Relaxed surfaces of AlMgPd2 (Fm-3m)

Miller indices refer to the conventional cell with roughly a = 6.2 Å. A slab's termination, or an adsorbate's site, needn't be the most stable one. Unless it was free, the lattice is the bulk crystal's, which may come from another functional.

A (110) slab (4 Al, 4 Mg and 8 Pd atoms), relaxed in RPBE:
16
Lattice="4.4554 0 0 0 6.3009 0 0 0 21.0032" pbc="T T F"
Mg 0 3.15 6.971
Al 0 0 7.236
Pd 2.228 1.5 7.288
Pd 2.228 4.801 7.288
Al 2.228 3.15 9.333
Mg 2.228 0 9.44
Pd 0 1.592 9.402
Pd 0 4.709 9.402
Pd 2.228 1.558 11.601
Mg 0 3.15 11.563
Pd 2.228 4.743 11.601
Al 0 0 11.671
Pd 0 1.65 13.715
Pd 0 4.651 13.715
Al 2.228 3.15 13.767
Mg 2.228 0 14.032

A (110) slab with H added as an adsorbate (8 Al, 1 H, 8 Mg and 16 Pd atoms), relaxed in RPBE with the first 16 atoms held:
33
Lattice="4.4554 6.3009 0 -4.4554 6.3009 0 0 0 21.0032" pbc="T T F"
Mg 0 3.15 5.721
Mg 0 9.451 5.721
Al 0 0 5.986
Pd -2.228 4.801 6.038
Pd 2.228 4.801 6.038
Al 0 6.301 5.986
Pd -2.228 7.801 6.038
Pd 2.228 7.801 6.038
Al -2.228 3.15 8.083
Al 2.228 3.15 8.083
Pd 0 1.592 8.152
Pd 0 4.709 8.152
Mg -2.228 6.301 8.19
Mg 2.228 6.301 8.19
Pd 0 7.893 8.152
Pd 0 11.01 8.152
Mg 0 3.169 10.318
Pd -2.23 4.754 10.344
Pd 2.23 4.754 10.344
Pd -2.23 7.848 10.344
Pd 2.23 7.848 10.344
Mg 0 9.432 10.318
Al 0 0 10.446
Al 0 6.301 10.377
Pd 0 1.713 12.461
Al -2.228 3.15 12.495
Al 2.228 3.15 12.495
Pd 0 4.722 12.518
Pd 0 7.879 12.518
Pd 0 10.888 12.461
Mg -2.278 6.301 12.769
Mg 2.278 6.301 12.769
H 0 6.301 13.45

A (110) slab with H added as an adsorbate (8 Al, 1 H, 8 Mg and 16 Pd atoms), relaxed in RPBE with the first 16 atoms held:
33
Lattice="4.4554 6.3009 0 -4.4554 6.3009 0 0 0 21.0032" pbc="T T F"
Mg 0 3.15 5.721
Mg 0 9.451 5.721
Al 0 0 5.986
Pd -2.228 4.801 6.038
Pd 2.228 4.801 6.038
Al 0 6.301 5.986
Pd -2.228 7.801 6.038
Pd 2.228 7.801 6.038
Al -2.228 3.15 8.083
Al 2.228 3.15 8.083
Pd 0 1.592 8.152
Pd 0 4.709 8.152
Mg -2.228 6.301 8.19
Mg 2.228 6.301 8.19
Pd 0 7.893 8.152
Pd 0 11.01 8.152
Mg -0.004 3.157 10.306
Pd -2.231 4.723 10.315
Mg -0.006 9.44 10.312
Pd 2.268 4.749 10.387
Al -0.013 6.289 10.409
Al 4.452 6.299 10.421
Pd -2.255 7.849 10.357
Pd 2.209 7.869 10.363
Pd -0.057 7.895 12.449
Pd -0.04 1.671 12.465
Al 2.168 3.136 12.502
Pd -0.019 4.663 12.454
Al 2.212 9.471 12.512
Pd -0.076 10.92 12.509
Mg -2.29 6.267 12.751
Mg 2.195 6.312 12.777
H 1.165 10.647 13.679
